Relaxed structures from a DFT study of As on In's site in InP (F-43m)

They can include metastable forms and reference structures, such as a clean host or a free molecule. Learned potentials proposed many of the starting structures, and made any amorphous part.

A periodic cell (AsIn127P128, charge +2), relaxed in r2SCAN:
256
Lattice="-11.8135 11.8135 11.8135 11.8135 -11.8135 11.8135 11.8135 11.8135 -11.8135" pbc="T T T"
In 8.892 11.814 -8.86
P 13.292 7.382 -7.382
P 10.347 10.335 -7.382
P 7.408 13.29 -7.384
In 11.809 5.913 -5.911
In 17.716 5.901 -5.903
In 8.86 8.868 -5.915
In 14.767 8.851 -5.898
P 7.348 10.34 -4.465
P 7.377 4.438 -4.436
P 13.29 4.433 -4.434
P 19.19 4.424 -4.422
P 10.328 7.389 -4.436
P 16.243 7.369 -4.416
P 4.43 13.29 -4.406
In 5.902 2.957 -2.959
In 8.852 5.915 -2.961
In 5.898 8.868 -2.953
In 11.809 8.864 -2.96
In 8.844 11.818 -2.969
In 14.762 5.891 -2.938
In 2.953 11.814 -2.921
In 5.921 14.782 -2.933
P 1.479 1.478 -1.478
P 4.429 4.445 -1.491
P 10.331 4.435 -1.482
P 1.477 7.381 -1.472
P 7.377 7.389 -1.485
P 13.29 7.388 -1.479
P 4.431 10.335 -1.466
P 10.322 10.337 -1.491
P 1.475 13.292 -1.466
P 7.385 13.29 -1.472
P 4.429 16.246 -1.473
P 19.161 1.474 -1.442
P 16.24 4.395 -1.442
In 5.896 0.003 -0.003
In 11.816 0.063 0.003
In 20.674 2.945 0.008
In 2.953 2.963 -0.009
In 8.839 2.969 -0.015
In 14.704 2.951 0.003
In -0.005 5.901 0.004
In 5.902 5.913 -0.004
In 11.798 5.927 -0.015
In 17.712 5.908 0.008
In 2.95 8.858 0.01
In 8.853 8.864 -0.004
In -0.003 11.811 0.01
In 5.909 11.817 0.01
In 11.804 11.813 -0.009
In 2.956 14.769 0.01
In 0.003 17.714 -0.004
In 2.952 20.664 -0.009
P 19.221 -1.477 1.477
P -1.466 1.478 1.475
P 4.424 1.481 1.472
P 10.312 1.477 1.476
P 1.479 4.431 1.475
P 7.378 4.433 1.477
P 19.161 4.395 1.48
P 13.29 4.455 1.477
P 4.431 7.382 1.479
P 10.334 7.388 1.477
P 1.471 10.332 1.482
P 7.384 10.335 1.479
P -1.478 13.292 1.479
P 4.434 13.295 1.482
P 10.335 13.288 1.475
P 1.475 16.245 1.479
P -1.473 19.194 1.477
P 4.427 19.196 1.475
P 13.393 -1.374 1.58
P 16.14 1.374 1.58
In 11.816 2.951 2.891
In 8.875 5.891 2.949
In 5.896 -2.956 2.956
In 11.816 -2.951 3.016
In 2.953 0 2.953
In 8.827 0 2.953
As 14.766 0 2.953
In 0.01 2.956 2.956
In 5.896 2.956 2.95
In 17.717 2.951 3.016
In 2.953 5.907 2.953
In 14.766 5.939 2.953
In -0.01 8.851 2.953
In 5.915 8.851 2.954
In 11.81 8.871 2.95
In -2.954 11.814 2.953
In 2.953 11.814 2.953
In 8.859 11.814 2.953
In -0.01 14.776 2.954
In 5.915 14.776 2.953
In 2.953 17.72 2.953
In 0.01 20.671 2.95
P 16.14 -1.374 4.327
P 13.393 1.374 4.327
P 19.161 -4.395 4.427
P 4.424 -1.481 4.434
P 10.312 -1.477 4.43
P 1.481 1.481 4.434
P 7.372 1.478 4.431
P -1.473 4.433 4.429
P 4.427 4.431 4.431
P 10.371 4.395 4.427
P 16.243 4.455 4.43
P -4.428 7.388 4.43
P 1.475 7.382 4.427
P 7.397 7.369 4.429
P 13.288 7.395 4.432
P -1.478 10.335 4.427
P 4.434 10.332 4.425
P 10.335 10.339 4.431
P -4.43 13.288 4.431
P 1.472 13.295 4.425
P 7.384 13.292 4.427
P 4.431 16.245 4.427
P -1.492 16.258 4.43
In 8.839 -2.969 5.922
In 14.704 -2.951 5.904
In 11.816 -0.063 5.904
In 0.01 0.003 5.909
In 5.896 -0.003 5.909
In 17.717 0.063 5.904
In 8.859 2.945 5.899
In -2.934 2.969 5.922
In 2.952 2.963 5.916
In 14.829 2.951 5.904
In -5.892 5.927 5.922
In 0.003 5.913 5.911
In 5.91 5.901 5.903
In 11.821 5.908 5.899
In -2.948 8.864 5.911
In 2.956 8.858 5.896
In 8.865 8.856 5.903
In -5.898 11.813 5.916
In -0.003 11.817 5.896
In 5.909 11.811 5.896
In 11.804 11.814 5.916
In -2.96 14.771 5.903
In 2.95 14.769 5.896
In 8.853 14.763 5.911
P 16.24 -4.395 7.348
P 10.371 1.474 7.348
P 13.293 4.395 7.348
P 13.29 -7.388 7.386
P 10.331 -4.435 7.388
P 1.479 -1.478 7.384
P 7.379 -1.476 7.386
P 13.29 -1.477 7.408
P -1.473 1.476 7.386
P 4.427 1.478 7.384
P -4.426 4.435 7.388
P 1.477 4.445 7.398
P 7.391 4.424 7.377
P -7.385 7.388 7.386
P -1.471 7.389 7.391
P 4.429 7.381 7.379
P 10.342 7.376 7.377
P -4.416 10.337 7.398
P 1.475 10.335 7.372
P 7.385 10.337 7.379
P -7.383 13.288 7.385
P -1.48 13.29 7.379
P 4.431 13.292 7.372
P 10.321 13.29 7.398
In 14.762 -5.891 8.844
In 8.875 -0.005 8.844
In 14.771 5.891 8.844
In 5.921 8.845 8.84
In 2.953 11.814 8.827
In -0.016 14.782 8.84
In 11.809 -8.864 8.866
In 8.852 -5.914 8.868
In 5.902 -2.957 8.866
In 11.798 -2.969 8.88
In 2.953 0 8.86
In 5.91 2.949 8.854
In 11.821 2.945 8.861
In 0.003 2.957 8.866
In -2.946 5.914 8.868
In 2.957 5.922 8.876
In 8.867 5.899 8.852
In -5.903 8.864 8.866
In 0.007 8.868 8.859
In 11.817 8.856 8.854
In -8.861 11.814 8.86
In -2.938 11.818 8.876
In 8.844 11.809 8.876
In 5.898 14.759 8.859
P 10.328 -7.389 10.343
P 7.377 -4.438 10.343
P 4.431 -1.474 10.336
P 10.334 -1.476 10.341
P 1.475 1.474 10.336
P 7.398 1.476 10.322
P -1.471 4.438 10.343
P 4.429 4.426 10.334
P 10.342 4.424 10.329
P -4.423 7.389 10.343
P 7.388 7.378 10.332
P 13.29 7.369 10.322
P -7.387 10.335 10.336
P 4.429 10.337 10.312
P 10.34 10.337 10.334
P -4.435 13.29 10.334
P 1.476 13.29 10.312
P 1.479 7.419 10.372
P -1.442 10.34 10.372
In 8.854 -2.957 11.817
In 2.95 -2.943 11.811
In 5.915 0 11.804
In 2.956 2.943 11.811
In 8.866 2.95 11.809
In -2.948 2.957 11.817
In -5.903 5.913 11.817
In 0.007 5.906 11.821
In 5.921 5.886 11.798
In 8.88 8.845 11.798
In -2.955 8.868 11.821
In 3.015 8.863 11.816
In -11.804 11.81 11.811
In 5.903 11.751 11.816
P 4.431 -4.419 13.289
P 10.322 -4.445 13.291
P 1.471 -1.471 13.286
P 7.384 -1.474 13.289
P 4.434 1.471 13.286
P -4.416 4.445 13.291
P 1.475 4.419 13.289
P 7.385 4.426 13.291
P -1.442 7.419 13.293
P 4.43 7.359 13.29
P -10.332 10.332 13.286
P -4.442 10.335 13.289
In 5.903 8.863 14.704
In 8.844 -5.922 14.772
In 5.909 -2.943 14.77
In 2.953 0 14.767
In -0.003 2.943 14.77
In 5.909 2.943 14.764
In -2.938 5.922 14.771
In 2.953 5.874 14.767
In 8.844 5.922 14.762
P 4.434 -1.471 16.248
P 1.471 1.471 16.248
P -1.48 4.426 16.243
P 4.431 4.419 16.245
P -4.435 7.381 16.243
P 1.476 7.359 16.244
In 2.956 -2.943 17.723
In 2.95 2.943 17.723
In -0.016 5.886 17.735
In 5.898 5.906 17.712
P 1.475 -1.474 19.198

A periodic cell (AsIn127P128, charge +1, net moment 1 μB), relaxed in r2SCAN:
256
Lattice="-11.8135 11.8135 11.8135 11.8135 -11.8135 11.8135 11.8135 11.8135 -11.8135" pbc="T T T"
In 8.877 11.814 -8.86
P 13.291 7.383 -7.383
P 10.342 10.336 -7.382
P 7.395 13.29 -7.384
In 11.811 5.91 -5.908
In 17.718 5.904 -5.905
In 8.86 8.864 -5.911
In 14.767 8.856 -5.902
P 7.38 4.434 -4.433
P 13.29 4.431 -4.432
P 19.193 4.427 -4.426
P 10.332 7.386 -4.433
P 16.243 7.376 -4.423
P 7.365 10.339 -4.448
P 4.429 13.29 -4.418
In 5.904 2.955 -2.956
In 11.805 2.961 -2.963
In 8.856 5.911 -2.957
In 5.902 8.864 -2.953
In 11.811 8.862 -2.956
In 8.852 11.815 -2.961
In 14.764 5.899 -2.945
In 2.953 11.814 -2.936
In 5.914 14.774 -2.943
P 1.477 1.478 -1.477
P 7.381 1.476 -1.478
P 19.178 1.475 -1.459
P 4.429 4.437 -1.484
P 10.334 4.433 -1.479
P 16.241 4.412 -1.459
P 1.476 7.382 -1.475
P 7.38 7.386 -1.481
P 13.29 7.385 -1.478
P 4.43 10.336 -1.471
P 10.329 10.337 -1.484
P 1.475 13.291 -1.471
P 7.384 13.29 -1.475
P 4.429 16.245 -1.475
In 5.901 0.002 -0.001
In 11.815 0.032 0.002
In 20.673 2.949 0.004
In 2.953 2.958 -0.004
In 8.849 2.961 -0.007
In 14.734 2.951 0.002
In -0.003 5.904 0.002
In 5.904 5.91 -0.002
In 11.805 5.917 -0.007
In 17.716 5.907 0.004
In 2.951 8.859 0.005
In 8.857 8.862 -0.002
In -0.002 11.812 0.005
In 5.907 11.815 0.005
In 11.808 11.813 -0.004
In 2.954 14.768 0.005
In 0.001 17.717 -0.002
In 2.953 20.669 -0.005
P 7.377 -1.478 1.476
P 19.209 -1.476 1.477
P 13.337 -1.429 1.524
P 16.195 1.429 1.524
P -1.472 1.478 1.476
P 4.427 1.479 1.475
P 10.324 1.476 1.477
P 1.477 4.431 1.476
P 7.381 4.431 1.477
P 13.29 4.443 1.477
P 19.178 4.412 1.479
P 4.43 7.383 1.478
P 10.335 7.385 1.477
P 1.474 10.335 1.479
P 7.384 10.336 1.478
P -1.478 13.291 1.478
P 4.432 13.292 1.479
P 10.336 13.289 1.476
P 1.475 16.244 1.478
P -1.475 19.196 1.477
P 4.428 19.196 1.476
In 11.815 2.951 2.921
In 5.901 -2.955 2.955
In 11.815 -2.951 2.985
In 2.953 0 2.953
In 8.842 0 2.953
As 14.766 0 2.954
In 0.005 2.955 2.955
In 5.901 2.955 2.952
In 17.717 2.951 2.986
In 2.953 5.907 2.953
In 8.867 5.899 2.952
In 14.766 5.924 2.953
In -0.005 8.856 2.953
In 5.911 8.856 2.954
In 11.812 8.865 2.952
In -2.954 11.814 2.953
In 2.953 11.814 2.953
In 8.86 11.814 2.953
In -0.005 14.772 2.954
In 5.911 14.772 2.953
In 2.953 17.72 2.953
In 0.005 20.672 2.952
P 7.381 -4.431 4.43
P 19.179 -4.412 4.428
P 4.427 -1.479 4.432
P 10.324 -1.476 4.43
P 16.196 -1.429 4.383
P 13.337 1.429 4.383
P 1.479 1.479 4.432
P 7.377 1.478 4.431
P -1.475 4.431 4.43
P 4.428 4.431 4.431
P 10.354 4.412 4.428
P 16.243 4.443 4.43
P -4.43 7.385 4.43
P 1.475 7.383 4.429
P 7.39 7.376 4.43
P 13.289 7.389 4.431
P -1.478 10.336 4.429
P 4.432 10.335 4.428
P 10.336 10.338 4.431
P -4.43 13.289 4.431
P 1.474 13.292 4.428
P 7.384 13.291 4.429
P 4.43 16.244 4.429
P -1.484 16.251 4.43
In 8.85 -2.961 5.914
In 14.734 -2.951 5.905
In 0.005 0.002 5.908
In 5.901 -0.002 5.908
In 11.815 -0.032 5.904
In 17.718 0.032 5.905
In 8.859 2.949 5.903
In -2.944 2.961 5.914
In 2.952 2.958 5.911
In 14.798 2.951 5.905
In -5.9 5.917 5.914
In 0.001 5.91 5.909
In 5.908 5.904 5.905
In 11.817 5.907 5.903
In -2.951 8.862 5.909
In 2.954 8.859 5.902
In 8.862 8.858 5.905
In -5.903 11.813 5.911
In -0.002 11.815 5.902
In 5.907 11.812 5.902
In 11.808 11.814 5.911
In -2.957 14.769 5.905
In 2.951 14.768 5.902
In 8.857 14.765 5.909
P 13.29 -7.385 7.385
P 10.334 -4.432 7.386
P 16.241 -4.412 7.366
P 1.477 -1.477 7.384
P 7.381 -1.476 7.385
P 13.29 -1.476 7.396
P -1.475 1.476 7.385
P 4.428 1.478 7.384
P 10.354 1.475 7.366
P -4.428 4.432 7.386
P 1.476 4.437 7.391
P 7.387 4.427 7.381
P 13.291 4.412 7.366
P -7.384 7.385 7.385
P -1.474 7.386 7.387
P 4.429 7.382 7.382
P 10.339 7.379 7.381
P -4.423 10.337 7.391
P 1.475 10.336 7.378
P 7.384 10.337 7.382
P -7.383 13.289 7.384
P -1.478 13.29 7.382
P 4.43 13.291 7.378
P 10.329 13.29 7.391
In 2.953 11.814 8.843
In 11.811 -8.862 8.863
In 8.856 -5.911 8.864
In 14.764 -5.899 8.852
In 5.904 -2.955 8.863
In 11.805 -2.961 8.87
In 2.953 0 8.86
In 8.868 -0.002 8.852
In 11.817 2.949 8.86
In 0.001 2.955 8.863
In 5.908 2.952 8.857
In -2.95 5.911 8.864
In 2.955 5.915 8.868
In 8.863 5.903 8.856
In 14.768 5.899 8.852
In -5.905 8.862 8.863
In 0.003 8.864 8.86
In 5.914 8.853 8.85
In 11.815 8.858 8.857
In -8.861 11.814 8.86
In -2.946 11.816 8.868
In 8.852 11.812 8.868
In 5.902 14.763 8.86
P 10.332 -7.386 10.34
P 7.38 -4.434 10.34
P 4.43 -1.475 10.336
P 10.335 -1.476 10.339
P 1.475 1.475 10.336
P 7.39 1.476 10.33
P -1.474 4.434 10.34
P 4.429 4.428 10.336
P 10.339 4.427 10.333
P -4.427 7.386 10.34
P 7.385 7.381 10.335
P 13.29 7.376 10.33
P -7.385 10.336 10.336
P 4.429 10.337 10.324
P 10.338 10.337 10.336
P 1.476 13.29 10.324
P 1.478 7.401 10.355
P -1.459 10.339 10.355
In 8.857 -2.955 11.815
In 2.951 -2.948 11.812
In 5.911 0 11.809
In 2.954 2.948 11.812
In -2.951 2.955 11.815
In 8.862 2.952 11.812
In -5.905 5.91 11.815
In 0.003 5.907 11.818
In 5.914 5.897 11.806
In -2.954 8.864 11.818
In 2.985 8.862 11.816
In 8.87 8.853 11.806
In -11.809 11.812 11.812
In 5.904 11.781 11.816
P 4.43 -4.424 13.289
P 10.329 -4.437 13.291
P 1.474 -1.474 13.288
P 7.384 -1.475 13.289
P 4.432 1.474 13.288
P -4.423 4.437 13.291
P 1.475 4.424 13.289
P 7.384 4.428 13.291
P -1.459 7.401 13.292
P 4.429 7.371 13.291
P -10.335 10.335 13.288
In 5.904 8.862 14.735
In 8.852 -5.915 14.769
In 5.907 -2.948 14.769
In 2.953 0 14.767
In -0.002 2.948 14.769
In 5.907 2.948 14.765
In -2.946 5.915 14.769
In 2.953 5.89 14.767
In 8.852 5.915 14.765
P 4.432 -1.474 16.246
P 1.474 1.474 16.246
P -1.478 4.428 16.243
P 4.43 4.424 16.245
P 1.477 7.371 16.243
In 2.954 -2.948 17.722
In 2.951 2.948 17.722
In -0.008 5.897 17.728
In 5.902 5.907 17.716
P 1.475 -1.475 19.198

A periodic cell (AsIn127P128), relaxed in r2SCAN:
256
Lattice="-11.8135 11.8135 11.8135 11.8135 -11.8135 11.8135 11.8135 11.8135 -11.8135" pbc="T T T"
P 10.335 13.289 -10.336
In 11.814 8.861 -8.857
P 7.383 7.383 -7.383
P 13.291 7.382 -7.384
P 10.335 10.338 -7.384
P 7.382 13.291 -7.382
In 5.906 5.907 -5.906
In 11.813 5.906 -5.906
In 8.859 8.86 -5.906
In 14.763 8.861 -5.908
In 5.906 11.813 -5.906
In 11.814 11.81 -5.908
P 7.383 4.43 -4.429
P 13.29 4.431 -4.43
P 4.429 7.384 -4.43
P 10.336 7.384 -4.43
P 7.383 10.337 -4.43
P 4.43 13.29 -4.43
In 5.906 2.954 -2.952
In 11.813 2.954 -2.953
In 17.72 2.954 -2.953
In 2.953 5.907 -2.953
In 8.859 5.907 -2.953
In 14.767 5.907 -2.953
In 5.906 8.86 -2.953
In 11.813 8.86 -2.953
In 2.953 11.813 -2.953
In 8.859 11.814 -2.953
In 5.906 14.767 -2.953
In 2.952 17.72 -2.954
P 1.477 1.476 -1.477
P 7.382 1.476 -1.475
P 13.29 1.477 -1.476
P 19.196 1.477 -1.476
P 4.429 4.43 -1.475
P 10.336 4.43 -1.476
P 16.243 4.43 -1.475
P 1.476 7.383 -1.476
P 7.383 7.383 -1.476
P 13.29 7.384 -1.477
P 4.429 10.337 -1.477
P 10.336 10.337 -1.477
P 1.476 13.29 -1.477
P 7.382 13.29 -1.476
P 4.429 16.244 -1.477
P 1.477 19.198 -1.476
In 0 0.003 0.002
In 5.905 -0.003 0.002
In 11.813 0 0
In 17.719 0 0
In 2.949 2.952 0.002
In 8.858 2.954 0
In 14.767 2.953 0.001
In -0.001 5.908 0
In 5.906 5.906 0.001
In 11.813 5.907 0.001
In 2.953 8.861 0
In 8.86 8.86 0.001
In 0 11.813 0.001
In 5.905 11.814 0.001
In 2.953 14.767 0
In -0.001 17.721 0
P 1.481 -1.472 1.481
P 7.384 -1.476 1.478
P 13.289 -1.476 1.477
P 19.196 -1.478 1.476
P 4.425 1.472 1.481
P 10.337 1.477 1.476
P 16.243 1.476 1.478
P 1.477 4.431 1.478
P 7.382 4.429 1.478
P 13.29 4.431 1.477
P -1.477 7.383 1.477
P 4.43 7.384 1.476
P 10.337 7.384 1.477
P 1.476 10.337 1.478
P 7.383 10.337 1.477
P -1.477 13.29 1.477
P 4.429 13.291 1.477
P 1.475 16.243 1.476
P -1.477 19.198 1.478
P 4.429 19.196 1.478
In 11.813 -2.954 2.953
In 17.719 -2.954 2.953
As 2.953 0 2.953
In 8.863 0 2.953
In 14.766 0 2.954
In 20.67 0 2.954
In 0.001 2.952 2.95
In 5.905 2.952 2.957
In 11.813 2.954 2.954
In 17.72 2.954 2.954
In -2.954 5.907 2.955
In 2.953 5.91 2.954
In 8.86 5.907 2.953
In 14.766 5.907 2.954
In -0.001 8.861 2.954
In 5.906 8.861 2.954
In 11.813 8.861 2.954
In -2.954 11.814 2.954
In 2.953 11.814 2.954
In 8.859 11.814 2.954
In -0.001 14.767 2.954
In 5.906 14.767 2.953
In -2.955 17.72 2.953
In 2.953 17.717 2.953
P 7.382 -4.429 4.429
P 13.29 -4.431 4.43
P 4.425 -1.473 4.425
P 10.337 -1.478 4.431
P 16.243 -1.476 4.43
P 1.48 1.472 4.425
P 7.384 1.476 4.429
P 13.289 1.476 4.43
P -1.477 4.429 4.43
P 4.428 4.431 4.429
P 10.336 4.43 4.43
P 16.243 4.43 4.431
P -4.431 7.384 4.431
P 1.475 7.384 4.431
P 7.383 7.383 4.43
P 13.29 7.384 4.431
P -1.477 10.337 4.431
P 4.429 10.337 4.43
P 10.336 10.337 4.431
P -4.43 13.29 4.431
P 1.477 13.291 4.43
P 7.383 13.29 4.43
P -1.477 16.244 4.43
P 4.43 16.243 4.431
In 5.906 -5.905 5.907
In 11.813 -5.907 5.907
In 8.858 -2.954 5.907
In 14.766 -2.953 5.906
In 5.905 0.003 5.905
In 11.813 0 5.907
In -2.953 2.953 5.907
In 2.956 2.952 5.905
In 8.86 2.954 5.907
In 14.766 2.953 5.906
In -5.907 5.907 5.907
In -0.001 5.905 5.907
In 5.906 5.907 5.907
In 11.813 5.907 5.907
In -2.954 8.86 5.907
In 2.953 8.86 5.907
In 8.859 8.86 5.907
In -5.907 11.814 5.907
In 0 11.814 5.907
In 5.905 11.814 5.907
In -2.954 14.767 5.907
In 2.953 14.767 5.907
P 7.382 -7.383 7.383
P 13.29 -7.383 7.384
P 4.429 -4.429 7.383
P 10.336 -4.43 7.383
P 1.477 -1.476 7.384
P 7.382 -1.476 7.383
P 13.29 -1.477 7.384
P -1.476 1.475 7.383
P 4.429 1.475 7.384
P 10.336 1.476 7.383
P -4.43 4.43 7.384
P 1.477 4.429 7.383
P 7.383 4.43 7.383
P 13.29 4.429 7.383
P -7.384 7.384 7.384
P -1.477 7.383 7.384
P 4.429 7.383 7.384
P 10.336 7.384 7.384
P -4.43 10.337 7.384
P 1.476 10.337 7.384
P 7.382 10.337 7.383
P -7.383 13.291 7.384
P -1.476 13.291 7.383
P 4.43 13.291 7.384
In 11.812 -8.86 8.86
In 8.859 -5.906 8.86
In 5.906 -2.953 8.859
In 11.813 -2.953 8.86
In 2.953 0 8.863
In 8.86 -0.001 8.861
In 0 2.953 8.859
In 5.907 2.953 8.861
In 11.813 2.953 8.86
In -2.954 5.906 8.86
In 2.952 5.907 8.861
In 8.86 5.907 8.86
In -5.907 8.86 8.86
In 0 8.86 8.861
In 5.906 8.86 8.86
In 11.813 8.86 8.862
In -2.953 11.814 8.86
In 2.953 11.814 8.861
In 8.859 11.813 8.86
P 10.336 -7.383 10.337
P 7.383 -4.43 10.337
P 4.43 -1.477 10.337
P 10.337 -1.477 10.338
P 1.475 1.477 10.337
P 7.383 1.476 10.337
P -1.477 4.429 10.337
P 4.429 4.43 10.337
P 10.336 4.43 10.337
P -4.431 7.383 10.337
P 1.476 7.384 10.338
P 7.383 7.383 10.337
P -7.385 10.338 10.336
P -1.477 10.337 10.337
P 4.429 10.337 10.337
P 10.337 10.338 10.338
In 8.859 -8.86 11.814
In 5.906 -5.907 11.814
In 2.953 -2.954 11.814
In 8.86 -2.953 11.814
In -0.001 0 11.814
In 5.907 0 11.814
In -2.954 2.953 11.814
In 2.953 2.953 11.814
In 8.859 2.953 11.813
In -5.907 5.906 11.813
In 0 5.907 11.814
In 5.906 5.906 11.813
In -8.857 8.861 11.815
In -2.953 8.86 11.813
In 2.953 8.86 11.814
In 8.861 8.86 11.814
P 7.383 -7.383 13.291
P 4.43 -4.43 13.291
P 1.477 -1.476 13.29
P 7.383 -1.477 13.291
P -1.477 1.477 13.291
P 4.429 1.476 13.29
P -4.431 4.43 13.29
P 1.476 4.43 13.29
P 7.382 4.429 13.29
P -1.477 7.383 13.29
P 4.429 7.383 13.29
In 5.906 -2.953 14.768
In 2.953 0 14.767
In 0 2.953 14.767
In 5.906 2.953 14.767
In -2.953 5.906 14.768
In 2.953 5.906 14.767
In -5.908 8.861 14.763
P 4.429 -1.476 16.245
P 1.477 1.476 16.244
P -1.477 4.429 16.244
P 4.43 4.43 16.244
In 2.953 -2.954 17.721
In -0.001 0 17.721
In -2.954 2.954 17.721
In 2.953 2.954 17.721
P 1.475 -1.477 19.197
P -1.477 1.477 19.198
In 2.953 0 20.671
